Relaxed structures: amorphous SiO2/HfO2 with an oxide layer of 75% Nd and 25% Ac

Each slab has the added oxide between SiO2 below and HfO2 above. Learned potentials melted, quenched and relaxed it. DFT then relaxed only its middle, for up to 12 steps.

A slab (Ac2Hf24Nd6O108Si24), relaxed in r2SCAN:
164
Lattice="10.5 0 0 0 10.5 0 0 0 30" pbc="T T F"
O 2.688 8.373 5.445
O 8.114 7.74 5.542
O 5.634 8.903 5.484
O 8.917 5.226 5.777
O 0.233 7.231 5.766
O 9.83 2.774 5.989
O 2.514 5.866 6.114
Si 4.132 8.754 6.146
O 7.098 3.295 6.193
Si 9.237 6.753 6.205
O 1.936 1.716 6.265
Si 1.753 7.309 6.292
Si 7.04 8.724 6.288
O 4.945 4.82 6.435
O 4.581 2.198 6.454
Si 8.638 3.799 6.49
O 7.721 10.191 6.508
Si 0.407 1.832 6.816
O 3.812 10.216 6.754
O 10.269 0.332 6.861
Si 5.612 3.394 6.858
Si 3.354 1.25 6.966
Si 3.883 5.871 7.01
O 4.424 7.41 7.034
Si 8.854 0.055 7.62
O 9.16 6.843 7.827
O 6.888 8.104 7.81
O 1.863 7.658 7.911
O 8.757 3.938 8.117
O 0.353 2.418 8.355
O 3.043 1.366 8.534
O 8.46 1.379 8.47
O 5.71 3.415 8.463
O 3.432 5.638 8.565
Si 8.254 7.881 8.682
O 9.001 9.326 8.665
Si 9.342 2.672 8.948
Si 2.546 6.866 9.19
Si 2.484 0.975 10.029
Si 5.717 3.917 10.022
O 1.34 6.248 10.102
O 7.96 7.586 10.202
O 3.455 7.775 10.166
O 1.359 10.42 10.397
O 5.969 5.468 10.516
O 9.432 2.699 10.556
O 4.277 3.605 10.603
O 8.714 5.17 10.703
O 3.931 0.995 10.867
O 1.977 2.348 10.927
O 6.93 3.163 10.915
Si 8.42 3.716 11.32
Si 8.554 6.649 11.341
Si 3.532 2.473 11.48
Si 0.925 6.322 11.668
Si 3.51 7.795 11.784
O 10.004 7.129 11.857
Si 5.938 5.844 12.131
O 0.705 4.86 12.302
O 3.752 9.259 12.324
Nd 0.282 0.664 12.417
O 4.717 6.883 12.383
O 2.141 7.124 12.403
O 7.397 6.623 12.485
O 8.802 3.755 12.884
O 3.829 2.699 12.999
O 5.826 4.707 13.214
Si 10.356 4.084 13.486
O 8.398 0.946 13.645
O 0.561 2.664 13.708
O 2.147 0.208 13.793
Si 3.612 9.955 13.786
Nd 6.271 2.363 13.918
O 10.141 9.523 13.973
O 4.863 0.407 14.167
O 10.19 5.119 14.703
Si 8.84 10.27 14.694
Nd 2.622 2.304 14.938
O 3.566 8.822 14.952
O 7.649 9.236 15.092
Ac 4.002 6.018 15.17
Ac 7.955 6.499 15.344
O 4.65 3.149 15.386
O 7.16 4.145 15.659
O 1.737 7.104 15.797
O 5.816 7.282 15.877
Nd 1.187 9.306 15.895
O 2.169 4.308 16.013
O 9.591 0.303 16.089
Nd 5.588 9.61 16.156
O 6.555 1.388 16.363
Hf 0.786 5.556 16.494
O 2.823 0.66 16.551
Hf 5.932 3.308 16.857
O 9.56 7.635 16.927
O 4.682 4.907 17.396
O 9.601 4.861 17.362
Nd 8.358 0.902 17.896
O 7.077 9.322 18.259
O 1.886 5.705 18.381
O 1.634 9.688 18.386
Hf 2.954 0.773 18.465
O 1.96 2.695 18.567
O 7.157 2.996 18.561
Hf 8.679 8.005 18.649
Hf 3.391 4.246 18.722
O 7.583 6.134 18.701
O 4.584 10.202 18.736
O 4.507 2.415 18.794
Hf 8.752 4.299 18.979
O 9.681 2.397 19.136
O 9.516 9.833 19.214
O 10.263 7.496 19.783
O 5.014 7.688 19.86
Hf 5.953 9.443 19.957
O 4.925 4.612 20.066
Hf 0.756 9.416 20.105
Hf 0.805 2.764 20.187
Hf 5.987 2.785 20.21
O 10.294 4.615 20.24
Hf 1.167 6.165 20.171
Hf 6.202 6.223 20.2
O 1.742 0.846 20.483
O 6.748 0.894 20.464
O 2.285 4.336 20.59
O 2.107 7.91 20.628
O 7.476 7.953 20.579
O 7.398 4.33 20.654
O 3.926 2.644 22.193
O 9.178 2.636 22.195
O 3.933 6.136 22.193
O 9.181 6.139 22.192
O 3.931 9.634 22.196
O 9.18 9.636 22.195
O 1.401 2.637 22.39
O 6.652 2.638 22.389
O 1.407 6.139 22.385
O 6.656 6.139 22.392
O 1.405 9.638 22.39
O 6.655 9.636 22.387
Hf 2.517 0.888 22.679
Hf 7.769 0.888 22.679
Hf 2.52 4.388 22.677
Hf 7.768 4.388 22.678
Hf 2.524 7.888 22.679
Hf 7.773 7.888 22.68
Hf 5.181 2.638 23.776
Hf 10.431 2.636 23.779
Hf 5.185 6.137 23.779
Hf 10.438 6.137 23.774
Hf 5.188 9.636 23.777
Hf 10.436 9.635 23.779
O 3.892 0.893 24.148
O 9.141 4.39 24.149
O 1.081 0.886 24.206
O 6.331 0.886 24.202
O 9.14 0.888 24.152
O 1.082 4.388 24.2
O 3.888 4.391 24.153
O 6.33 4.386 24.203
O 1.088 7.886 24.202
O 3.897 7.887 24.153
O 6.338 7.889 24.204
O 9.147 7.889 24.152

A slab (Ac2Hf24Nd6O108Si24), relaxed in r2SCAN:
164
Lattice="10.5 0 0 0 10.5 0 0 0 30" pbc="T T F"
O 8.064 9.692 5.415
O 6.904 7.275 5.656
O 8.141 2.042 5.856
O 1.685 6.778 5.926
O 9.667 7.594 5.931
O 1.143 9.414 5.92
O 4.306 6.373 6.053
Si 8.178 8.204 6.12
O 1.596 1.596 6.234
O 2.412 4.269 6.294
Si 8.206 0.493 6.41
Si 0.683 7.931 6.454
O 10.346 3.455 6.609
Si 2.838 5.842 6.58
Si 5.647 7.048 6.709
Si 0.858 0.258 6.802
O 9.749 0.4 6.924
Si 1.409 3.101 6.867
Si 8.802 3.103 6.933
O 8.108 4.556 7.108
O 5.395 8.51 7.438
O 6.993 0.261 7.505
O 7.948 8.412 7.741
O 6.148 6.028 7.857
O 0.767 7.976 8.084
O 2.857 6.079 8.174
Si 6.639 9.309 8.173
O 8.52 2.298 8.33
O 1.36 10.481 8.325
Si 7.375 5.182 8.425
O 1.627 2.932 8.454
Si 0.899 9.18 9.175
O 6.852 3.969 9.359
Si 2.927 5.59 9.666
O 8.034 6.03 9.67
O 3.99 4.376 9.775
O 6.403 9.306 9.787
Si 8.96 2.25 9.88
Si 1.116 3.463 9.919
O 10.001 3.482 10.068
O 1.484 5.027 10.113
O 10.068 9.045 10.052
O 9.944 1.023 10.199
O 2.112 8.926 10.173
O 3.435 6.731 10.651
Si 7.376 4.965 10.752
O 7.779 2.097 11.002
O 1.881 2.654 11.134
Si 9.755 10.207 11.111
O 5.24 2.643 11.233
Si 4.74 4.172 11.174
Si 2.787 8.044 11.319
Si 6.756 9.501 11.358
O 5.915 5.241 11.453
O 8.235 10.066 11.517
Si 6.462 1.862 11.93
O 8.35 4.608 11.933
O 3.938 8.938 11.93
O 5.922 0.299 11.982
O 3.643 4.316 12.408
O 1.663 7.533 12.413
O 6.784 8.27 12.415
O 0.132 10.243 12.435
Si 2.491 3.119 12.567
O 3.346 2.057 13.428
O 1.235 3.761 13.414
O 6.641 2.382 13.459
Nd 3.85 10.293 13.576
Nd 8.816 3.708 13.896
Si 1.615 7.511 14.024
Si 7.094 8.402 14.04
Hf 10.245 10.283 14.385
O 9.281 1.586 14.513
O 2.96 8.274 14.516
O 8.155 9.55 14.496
O 5.6 8.929 14.575
O 1.657 0.192 14.689
O 1.793 6.025 14.688
O 7.488 6.95 14.672
O 0.301 8.203 14.678
Nd 4.936 3.422 14.901
Si 1.429 4.452 14.913
O 7.244 3.955 15.646
O 10.464 4.343 15.585
O 5.01 5.62 15.602
O 2.583 3.642 15.692
Hf 4.5 7.578 15.654
Nd 7.731 1.024 16.066
O 4.897 1.334 16.363
Hf 7.057 5.889 16.378
Ac 2.291 1.246 16.631
O 9.815 10.445 16.586
O 6.138 7.678 16.862
Ac 10.425 7.942 17.209
O 3.7 8.413 17.228
O 8.757 6.098 17.501
O 8.659 1.938 18.011
Nd 10.257 4.207 17.985
O 1.065 6.068 18.291
O 1.164 9.789 18.297
O 0.902 2.201 18.363
O 3.603 2.795 18.43
O 6.192 2.756 18.446
O 6.253 5.75 18.363
O 6.064 9.858 18.391
Hf 5.043 1.097 18.495
O 3.806 5.997 18.578
Hf 5.014 7.678 18.622
Hf 10.013 0.557 18.748
O 8.919 9.145 18.941
Hf 4.859 4.326 19.063
O 3.372 0.558 19.456
O 8.836 4.091 19.755
Hf 7.609 2.583 19.936
Hf 2.223 6.111 19.923
Nd 7.934 6.12 19.867
Hf 2.186 2.63 19.99
O 3.499 8.021 19.999
Hf 2.15 9.49 20.024
Hf 7.335 9.762 19.987
O 8.675 0.844 20.295
O 0.981 4.273 20.303
O 6.354 7.927 20.307
O 6.092 0.962 20.399
O 0.925 0.805 20.479
O 3.445 4.315 20.453
O 6.27 4.276 20.523
O 0.944 7.797 20.459
O 2.097 2.59 22.105
O 7.353 2.587 22.113
O 2.101 6.086 22.105
O 7.352 6.08 22.11
O 2.097 9.584 22.104
O 7.346 9.59 22.112
O 4.822 2.587 22.298
O 10.073 2.591 22.309
O 4.825 6.087 22.307
O 10.074 6.09 22.302
O 4.821 9.589 22.307
O 10.067 9.587 22.297
Hf 0.683 0.837 22.585
Hf 5.937 0.839 22.596
Hf 0.688 4.341 22.59
Hf 5.939 4.336 22.593
Hf 0.687 7.84 22.587
Hf 5.935 7.838 22.593
Hf 3.349 2.586 23.689
Hf 8.601 2.588 23.7
Hf 3.349 6.086 23.693
Hf 8.602 6.087 23.695
Hf 3.346 9.586 23.692
Hf 8.601 9.586 23.694
O 2.05 0.837 24.058
O 4.492 0.841 24.117
O 7.303 0.841 24.072
O 9.745 0.832 24.113
O 2.051 4.342 24.068
O 4.494 4.332 24.112
O 7.304 4.337 24.071
O 9.747 4.342 24.118
O 2.054 7.839 24.062
O 4.495 7.836 24.117
O 7.306 7.836 24.063
O 9.748 7.839 24.115

A slab (Ac2Hf24Nd6O108Si24), relaxed in r2SCAN:
164
Lattice="10.5 0 0 0 10.5 0 0 0 30" pbc="T T F"
O 3.106 8.949 5.49
O 0.48 10.253 5.519
O 5.95 8.423 5.641
O 4.925 0.256 5.971
O 8.492 9.428 6.078
O 8.967 1.576 6.22
Si 4.584 9.181 6.168
Si 1.683 9.349 6.213
O 7.892 6.78 6.316
Si 9.61 0.079 6.398
Si 7.364 8.308 6.486
O 0.907 7.991 6.607
O 6.48 2.259 6.734
O 8.209 4.13 6.91
O 10.202 5.732 7.029
Si 8.014 2.541 7.142
Si 5.309 1.259 7.175
Si 8.597 5.654 7.26
O 3.987 2.076 7.543
O 2.145 10.183 7.525
Si 0.682 6.831 7.685
O 4.511 8.769 7.762
O 10.131 0.107 7.955
O 2.105 6.207 8.057
O 7.072 8.589 8.069
O 5.833 0.377 8.438
Si 1.116 0.447 8.518
O 1.533 2.036 8.503
O 8.243 2.182 8.714
Si 3.064 2.583 8.742
Si 5.747 9.278 8.708
O 3.358 4.165 8.809
O 8.265 6.064 8.81
O 0.012 7.313 9.09
Si 2.675 5.5 9.376
Si 9.195 6.785 9.936
O 3.757 6.564 9.985
O 0.982 0.022 10.084
O 3.421 1.948 10.23
O 5.45 8.669 10.21
Si 8.419 1.91 10.26
O 8.636 0.265 10.472
O 1.72 5.021 10.539
O 9.966 2.157 10.806
O 8.457 7.886 10.785
O 9.801 5.634 10.933
Si 4.831 7.295 10.906
Si 10.246 0.527 11.011
O 7.212 2.562 11.097
O 6.001 6.207 11.25
Si 0.768 5.841 11.561
Si 3.39 1.933 11.847
O 1.161 7.342 11.835
Nd 7.957 9.366 12.334
O 4.798 2.627 12.351
O 4.211 7.677 12.409
O 10.256 10.348 12.441
O 3.335 0.413 12.468
Si 6.384 2.118 12.463
O 2.01 2.64 12.454
O 6.468 0.552 12.63
O 7.998 5.18 12.743
Si 6.573 5.925 12.743
O 1.04 5.018 12.965
O 9.8 3.176 13.404
Si 0.91 3.453 13.382
O 6.583 7.521 13.395
O 7.185 2.867 13.7
Nd 0.789 8.496 13.671
Si 8.399 3.968 13.792
O 5.604 5.176 13.773
Si 5.032 7.935 13.82
Si 3.605 0.054 14.037
O 9.047 8.52 14.199
O 4.846 9.492 14.218
Nd 3.381 5.078 14.644
O 2.319 9.866 14.784
O 3.821 1.363 14.922
O 1.485 3.425 14.902
O 1.703 6.879 15.045
O 4.621 7.103 15.133
O 8.517 4.714 15.225
Hf 8.586 9.052 16.024
O 9.976 0.161 16.137
O 7.326 0.222 16.2
Nd 1.546 1.34 16.225
O 4.746 3.863 16.199
Nd 6.482 5.46 16.214
Ac 0.288 5.57 16.486
Nd 5.37 1.564 16.59
O 7.165 7.774 16.791
O 2.996 5.566 16.863
O 9.972 7.851 16.888
Ac 3.192 8.128 16.978
O 7.29 2.813 17.075
O 10.319 2.606 17.228
Hf 8.709 1.264 17.313
O 3.147 2.176 17.649
Hf 3.589 4.075 18.039
O 1.471 10.071 18.202
O 5.261 10.176 18.209
O 8.615 9.691 18.257
O 5.583 4.894 18.434
O 1.522 7.303 18.427
O 5.002 7.5 18.473
O 1.407 4.578 18.557
O 8.726 4.842 18.557
Hf 6.66 8.691 18.587
Hf 10.473 8.706 18.693
Hf 7.071 3.456 19.011
O 8.633 2.126 19.247
O 5.514 2.241 19.248
Hf 10.374 3.311 19.159
O 1.189 2.178 19.949
O 7.067 7.175 19.916
O 10.194 7.192 20.032
Hf 1.667 0.352 20.108
Hf 5.214 0.479 20.102
O 3.519 4.694 20.112
Hf 1.716 6.076 20.067
Hf 5.048 6.215 20.08
Hf 8.644 5.996 20.241
O 3.337 7.136 20.485
O 0.119 9.75 20.518
O 6.685 9.776 20.455
O 3.474 10.137 20.564
O 6.993 4.625 20.668
O 10.383 4.686 20.675
O 1.683 0.577 22.256
O 5.184 0.577 22.26
O 8.684 0.578 22.26
O 1.685 5.829 22.265
O 5.184 5.825 22.263
O 8.688 5.829 22.262
O 1.688 3.301 22.455
O 5.187 3.298 22.456
O 8.688 3.301 22.46
O 1.687 8.55 22.458
O 5.188 8.548 22.454
O 8.686 8.55 22.456
Hf 3.438 4.415 22.745
Hf 6.937 4.413 22.745
Hf 10.437 4.416 22.747
Hf 3.438 9.662 22.74
Hf 6.938 9.664 22.743
Hf 10.436 9.664 22.741
Hf 1.687 1.826 23.842
Hf 5.186 1.826 23.846
Hf 8.687 1.826 23.846
Hf 5.186 7.077 23.846
Hf 8.686 7.078 23.847
Hf 1.686 7.079 23.85
O 3.436 0.531 24.211
O 6.937 0.53 24.217
O 10.436 0.531 24.213
O 3.438 5.781 24.218
O 6.937 5.781 24.216
O 10.436 5.783 24.221
O 3.437 2.972 24.27
O 6.935 2.972 24.272
O 10.439 2.972 24.27
O 3.438 8.223 24.271
O 6.935 8.223 24.271
O 10.436 8.225 24.27

A slab (Ac2Hf24Nd6O108Si24), relaxed in r2SCAN:
164
Lattice="10.5 0 0 0 10.5 0 0 0 29" pbc="T T F"
O 5.563 3.87 5.222
O 8.309 4.967 5.236
O 2.836 3.386 5.456
O 0.028 6.51 5.495
O 0.514 9.245 5.611
O 0.252 3.848 5.719
O 1.137 1.319 5.913
Si 7.028 4.199 5.923
Si 9.777 5.136 5.957
O 6.629 0.207 6.116
O 9.182 0.542 6.135
O 7.637 2.713 6.132
Si 4.324 3.213 6.098
O 4.456 1.588 6.226
Si 1.472 2.885 6.192
Si 0.607 7.782 6.325
O 4.326 9.26 6.275
Si 0.201 0.11 6.446
Si 7.81 1.194 6.631
O 2.194 7.564 6.644
Si 5.103 0.162 6.668
O 6.644 5.121 7.219
Si 3.623 8.075 7.214
O 4.559 6.758 7.428
O 4.365 4.037 7.52
O 9.522 5.233 7.545
O 10.154 7.907 7.649
O 1.792 2.909 7.784
Si 5.218 5.362 7.987
O 0.399 10.289 8.068
O 7.838 1.337 8.233
O 5.194 0.178 8.275
O 3.38 8.829 8.64
Si 10.381 8.952 8.881
Si 9.572 4.67 9.044
O 8.252 3.764 9.148
Si 7.495 2.377 9.449
Si 1.672 2.919 9.374
O 8.841 9.342 9.361
Si 4.792 9.507 9.377
O 0.456 4.002 9.595
O 5.081 5.586 9.576
O 5.891 2.638 9.718
O 6.275 8.787 9.787
O 3.182 3.203 9.931
O 1.245 1.502 10.018
O 9.367 5.963 9.963
O 0.524 8.148 10.119
Si 7.753 9.006 10.521
Si 4.588 2.901 10.689
O 8.201 1.909 10.801
O 4.222 9.894 10.813
Si 9.996 7.101 10.867
Si 4.568 5.689 11.125
O 3.034 6.183 11.398
O 8.648 7.873 11.399
Si 0.967 1.201 11.605
O 10.121 0.257 11.686
O 4.811 4.173 11.671
O 7.586 10.125 11.712
O 4.481 1.722 11.783
O 5.632 6.584 11.934
Si 8.63 0.888 11.969
Si 3.825 0.258 12.117
O 0.347 6.475 12.085
O 2.2 0.312 12.206
O 0.837 2.545 12.409
Si 1.942 6.339 12.657
O 8.605 1.652 13.363
Si 6.319 6.198 13.374
O 7.189 4.831 13.543
O 1.954 5.062 13.636
O 2.131 7.6 13.626
O 4.309 10.373 13.57
O 7.275 7.443 13.796
Ac 10.122 3.916 13.897
Nd 9.618 8.103 14.085
Nd 6.068 2.69 14.416
O 5.191 6.158 14.562
O 9.712 6.115 14.931
Nd 5.913 9.125 14.898
O 6.745 0.676 14.989
O 0.245 9.929 14.996
Ac 2.317 0.574 15.308
Nd 3.052 6.324 15.401
Nd 8.942 0.773 15.674
O 0.481 2.548 15.703
O 4.213 2.902 15.678
O 7.767 3.386 15.812
O 8.067 8.809 15.836
Nd 7.667 5.76 15.901
O 3.912 8.576 15.861
O 2.43 4.589 17.399
O 6.075 7.278 17.381
O 2.415 1.985 17.5
O 6.003 4.623 17.548
O 2.275 7.256 17.502
O 9.311 2.029 17.644
O 5.973 2.052 17.619
O 9.344 4.606 17.591
O 9.472 7.325 17.62
O 2.319 9.832 17.61
O 5.898 9.778 17.596
Hf 0.65 3.157 17.687
Hf 4.183 3.166 17.675
O 9.506 9.886 17.712
Hf 4.177 8.54 17.846
Hf 7.731 8.542 17.895
Hf 7.631 3.212 17.969
Hf 0.649 8.477 18.075
Hf 5.9 0.658 19.131
Hf 2.411 5.797 19.082
Hf 5.92 5.898 19.113
Hf 2.42 0.678 19.157
Hf 9.407 0.695 19.229
Hf 9.451 5.88 19.157
O 4.174 6.998 19.181
O 0.67 1.794 19.271
O 4.151 1.769 19.278
O 7.673 6.999 19.318
O 7.641 1.759 19.47
O 0.702 4.482 19.481
O 4.142 4.49 19.496
O 0.699 7.03 19.468
O 7.66 4.492 19.608
O 0.686 9.745 19.644
O 7.668 9.741 19.574
O 4.129 9.752 19.558
O 2.409 0.374 21.252
O 5.914 0.371 21.251
O 9.412 0.375 21.253
O 2.418 5.624 21.265
O 5.917 5.623 21.265
O 9.42 5.629 21.272
O 2.418 8.344 21.449
O 5.916 8.342 21.45
O 2.413 3.097 21.457
O 5.916 3.096 21.454
O 9.415 3.101 21.46
O 9.417 8.347 21.458
Hf 4.165 4.212 21.746
Hf 0.667 9.463 21.734
Hf 4.167 9.461 21.732
Hf 7.665 9.46 21.736
Hf 0.666 4.215 21.753
Hf 7.665 4.215 21.751
Hf 2.412 1.622 22.84
Hf 5.914 1.622 22.839
Hf 9.413 1.622 22.841
Hf 2.419 6.878 22.847
Hf 5.916 6.876 22.848
Hf 9.419 6.879 22.854
O 0.661 0.328 23.209
O 4.164 0.329 23.203
O 7.662 0.328 23.208
O 0.674 5.582 23.229
O 4.169 5.581 23.22
O 7.667 5.581 23.226
O 0.663 2.769 23.275
O 4.163 2.77 23.269
O 7.662 2.77 23.273
O 0.67 8.025 23.268
O 4.167 8.026 23.268
O 7.665 8.024 23.269

A slab (Ac2Hf24Nd6O108Si24), relaxed in r2SCAN:
164
Lattice="10.5 0 0 0 10.5 0 0 0 29" pbc="T T F"
O 8.124 0.929 5.156
O 7.974 6.078 5.3
O 0.269 1.223 5.428
O 9.106 3.44 5.357
O 7.489 8.835 5.373
O 5.513 0.102 5.469
Si 9.298 1.867 5.794
Si 7.098 10.354 5.818
O 2.879 0.58 5.968
O 4.642 2.486 6.061
Si 8.251 4.642 6.079
O 5.643 7.14 6.093
Si 7.268 7.373 6.054
O 1.047 9.253 6.233
Si 1.318 0.357 6.349
O 6.774 4.021 6.278
O 4.247 4.987 6.315
Si 4.408 0.924 6.353
O 2.831 7.26 6.412
Si 5.257 3.793 6.747
Si 4.265 6.544 6.736
Si 1.547 7.996 7.139
O 7.22 0.104 7.43
O 9.171 1.807 7.414
O 0.276 7.023 7.422
O 9.016 5.047 7.468
O 8.074 7.434 7.487
O 4.71 0.629 7.943
O 1.049 0.831 7.886
Si 9.333 6.546 8.042
O 5.75 8.758 8.246
O 5.366 3.629 8.36
O 4.401 6.579 8.358
O 2.059 8.61 8.547
Si 6.03 10.327 8.483
Si 10.263 1.562 8.567
O 2.837 3.448 8.92
Si 5.064 7.68 9.297
O 0.291 2.88 9.392
O 9.438 0.557 9.514
Si 4.456 3.379 9.639
O 9.404 6.851 9.602
O 6.33 10.431 10.05
Si 1.686 3.331 10.128
Si 2.159 8.644 10.143
O 6.142 7.248 10.341
O 3.738 8.171 10.329
O 5.182 2.125 10.471
O 2.067 10.137 10.71
O 4.754 4.536 10.756
O 0.894 7.885 10.941
Si 9.728 7.656 10.957
Si 9.142 0.291 11.063
O 2.157 2.138 11.125
O 1.661 4.655 11.104
Si 6.135 1.04 11.246
O 9.039 9.152 11.214
O 7.82 1.18 11.594
Si 1.594 0.77 11.78
O 10.446 0.832 11.846
O 9.072 6.686 12.062
Si 5.136 4.637 12.33
Ac 5.553 8.374 12.306
O 5.485 0.335 12.516
O 6.316 5.764 12.66
Si 1.903 4.818 12.767
O 3.643 4.919 12.995
O 5.738 3.326 13.1
O 2.108 0.406 13.236
Si 7.914 6.348 13.205
O 1.109 3.616 13.474
O 1.509 6.195 13.535
O 7.428 7.787 13.736
O 3.849 8.29 13.929
O 8.578 5.23 14.12
Nd 1.474 8.649 14.121
Nd 8.54 2.791 14.183
O 9.694 0.954 14.618
Si 5.416 2.788 14.672
O 3.949 2.167 14.797
O 6.59 1.685 14.903
Nd 4.44 10.405 14.969
Nd 1.417 1.958 15.135
O 9.963 8.14 15.104
Nd 8.331 9.629 15.144
Ac 3.894 6.093 15.436
Nd 0.169 5.737 15.587
O 5.678 4.04 15.691
O 2.319 10.073 15.749
O 6.14 9.21 15.883
O 9.626 3.496 16.038
O 2.257 4.263 16.05
O 2.053 7.434 16.067
O 1.421 1.902 17.427
O 4.35 7.674 17.484
Hf 2.496 8.876 17.456
O 10.426 6.953 17.561
O 4.203 10.207 17.588
O 8.08 10.187 17.577
O 7.677 5.017 17.659
O 4.177 5.079 17.734
Hf 5.913 3.899 17.792
O 7.683 7.715 17.75
Hf 5.965 8.907 17.847
O 0.661 9.733 17.843
Hf 2.504 3.609 18.002
Hf 9.206 3.645 17.994
O 0.602 4.494 18.037
O 4.461 2.51 18.083
O 7.322 2.486 18.201
Hf 9.477 8.622 18.204
O 2.279 7.379 19.031
Hf 0.859 0.877 19.131
O 9.646 2.024 19.112
Hf 7.918 0.848 19.2
Hf 4.048 0.909 19.249
Hf 4.094 6.418 19.245
Hf 0.623 6.116 19.263
Hf 7.628 6.311 19.286
O 5.873 7.479 19.489
O 6.012 10.401 19.515
O 2.434 2.139 19.625
O 2.525 10.07 19.616
O 2.495 4.922 19.704
O 5.953 4.856 19.654
O 9.288 4.86 19.716
O 9.404 7.405 19.776
O 9.476 10.081 19.753
O 0.699 0.771 21.36
O 4.198 0.778 21.357
O 7.699 0.778 21.359
O 0.702 6.021 21.364
O 4.199 6.029 21.362
O 7.698 6.03 21.364
O 0.699 8.745 21.545
O 0.701 3.495 21.555
O 4.199 3.503 21.558
O 7.702 3.504 21.552
O 4.2 8.752 21.559
O 7.698 8.752 21.558
Hf 2.449 4.617 21.847
Hf 5.951 4.621 21.843
Hf 9.453 4.619 21.846
Hf 2.448 9.865 21.838
Hf 5.949 9.869 21.844
Hf 9.45 9.867 21.84
Hf 0.699 2.027 22.945
Hf 4.198 2.03 22.943
Hf 7.699 2.034 22.941
Hf 0.699 7.282 22.944
Hf 4.199 7.28 22.948
Hf 7.699 7.284 22.949
O 2.448 0.735 23.311
O 5.946 0.74 23.314
O 9.448 0.738 23.312
O 2.452 5.988 23.318
O 5.947 5.99 23.317
O 9.45 5.99 23.317
O 2.447 3.177 23.375
O 5.952 3.181 23.367
O 9.45 3.18 23.372
O 2.444 8.43 23.37
O 5.949 8.432 23.376
O 9.453 8.432 23.368

A slab (Ac2Hf24Nd6O108Si24), relaxed in r2SCAN:
164
Lattice="10.5 0 0 0 10.5 0 0 0 30" pbc="T T F"
O 7.371 4.934 5.493
O 4.651 5.591 5.465
O 1.428 1.684 5.74
O 9.384 2.866 5.735
O 2.756 3.813 5.701
O 6.246 7.569 5.679
O 9.777 0.232 6.004
Si 6.162 5.963 5.982
O 4.251 1.66 6.167
Si 10.389 1.69 6.308
O 6.855 2.518 6.345
Si 8.045 3.649 6.321
Si 3.29 5.213 6.284
O 2.093 6.323 6.296
O 6.211 10.37 6.306
Si 2.782 2.344 6.389
O 8.3 8.687 6.453
O 0.492 8.458 6.643
Si 6.706 8.83 6.625
Si 5.757 1.38 6.78
Si 9.676 9.382 6.888
Si 1.117 7.121 7.334
O 6.214 5.723 7.587
O 8.59 4.231 7.761
O 3.717 4.89 7.814
O 10.267 6.33 7.82
O 10.495 1.789 7.94
O 2.528 2.356 8.008
O 6.161 8.542 8.122
O 5.701 1.542 8.393
O 9.468 9.701 8.459
O 0.676 4.146 8.625
Si 9.78 4.975 8.586
Si 5.046 5.304 8.619
O 2.06 7.514 8.605
Si 1.121 2.605 8.781
O 5.54 4.022 9.462
O 4.859 6.666 9.518
Si 6.017 7.823 9.595
Si 5.761 2.43 9.749
O 3.548 9.378 9.844
Si 2.252 8.447 9.906
O 7.34 6.938 10.001
Si 9.939 9.531 9.98
O 1.059 9.671 10.039
O 9.393 5.373 10.095
O 7.319 2.213 10.223
O 1.266 2.174 10.333
O 9.617 8.042 10.545
O 9.154 0.21 10.745
O 4.684 1.912 10.801
Si 8.727 6.702 10.755
O 5.961 8.85 10.891
O 2.113 7.59 11.219
Nd 3.121 0.464 11.296
Si 8.281 1.467 11.26
O 9.398 2.589 11.731
Si 0.518 2.487 11.776
O 8.788 6.32 12.358
O 7.451 1.005 12.525
O 0.905 1.098 12.544
O 1.024 3.826 12.474
Si 6.217 8.651 12.496
O 3.487 5.443 12.806
Nd 1.322 6.292 12.756
O 7.787 8.612 12.86
O 5.491 7.295 12.964
O 5.56 9.93 13.351
Si 8.821 7.533 13.55
O 10.379 7.911 13.618
O 2.913 0.242 13.683
Si 4.265 6.531 13.724
Si 6.41 0.889 13.754
O 5.373 2.075 13.84
O 3.117 7.651 14.121
Si 1.399 0.737 14.152
Ac 3.527 3.459 14.291
Nd 9.99 3.698 14.508
O 1.352 2.244 14.774
O 4.699 5.647 15.006
O 8.399 7.121 15.032
O 0.67 10.143 15.011
O 7.292 0.687 15.074
O 0.728 5.361 15.148
Hf 3.916 9.397 15.111
O 5.289 8.281 15.906
Nd 0.424 8.056 16.011
O 4.019 0.564 16.223
O 9.269 2.78 16.363
O 2.72 8.688 16.622
O 3.447 3.818 16.763
Hf 7.877 1.336 16.879
Nd 7.343 7.827 17.009
Nd 3.849 6.357 17.056
O 6.451 2.675 17.361
Hf 4.245 2.169 17.541
O 9.568 8.866 17.531
O 7.408 10.027 17.666
Ac 0.351 4.317 17.996
O 9.034 6.155 17.986
O 1.709 6.483 18.201
Hf 3.487 9.736 18.211
O 2.551 1.252 18.343
O 5.722 5.76 18.35
O 5.091 0.452 18.511
O 8.997 1.148 18.631
O 4.571 8.142 18.749
Hf 6.685 4.003 19.002
O 8.752 3.937 19.216
O 4.835 3.013 19.338
Hf 8.799 9.598 19.257
O 7.452 7.937 19.533
O 2.008 9.256 19.487
O 0.6 2.663 19.9
Hf 8.877 6.421 19.921
Hf 1.557 7.235 20.041
O 10.111 8.059 20.025
Hf 1.702 0.954 20.128
Hf 5.412 6.905 20.067
Hf 5.574 1.257 20.235
Hf 9.119 2.188 20.275
O 7.073 2.667 20.451
O 0.23 5.621 20.493
O 3.569 6.222 20.466
O 7.225 0.097 20.609
O 10.346 0.248 20.605
O 6.989 5.515 20.575
O 3.647 0.461 20.694
O 1.85 1.521 22.265
O 5.344 1.519 22.259
O 8.853 1.522 22.258
O 1.85 6.769 22.262
O 5.347 6.77 22.262
O 8.851 6.773 22.259
O 1.848 4.247 22.456
O 5.345 4.249 22.451
O 8.847 4.251 22.452
O 1.85 9.496 22.453
O 5.346 9.498 22.458
O 8.85 9.502 22.454
Hf 0.101 0.118 22.746
Hf 7.098 0.116 22.745
Hf 0.097 5.367 22.745
Hf 3.596 5.368 22.747
Hf 7.096 5.367 22.745
Hf 3.597 0.117 22.751
Hf 1.847 2.783 23.847
Hf 5.346 2.782 23.841
Hf 8.847 2.781 23.84
Hf 1.848 8.032 23.845
Hf 5.347 8.031 23.846
Hf 8.849 8.034 23.842
O 0.098 1.493 24.217
O 3.599 1.494 24.22
O 7.099 1.492 24.21
O 0.098 6.744 24.213
O 3.597 6.742 24.217
O 7.099 6.743 24.214
O 0.095 3.934 24.271
O 3.597 3.935 24.273
O 7.095 3.932 24.267
O 0.098 9.185 24.271
O 3.596 9.184 24.277
O 7.098 9.184 24.27
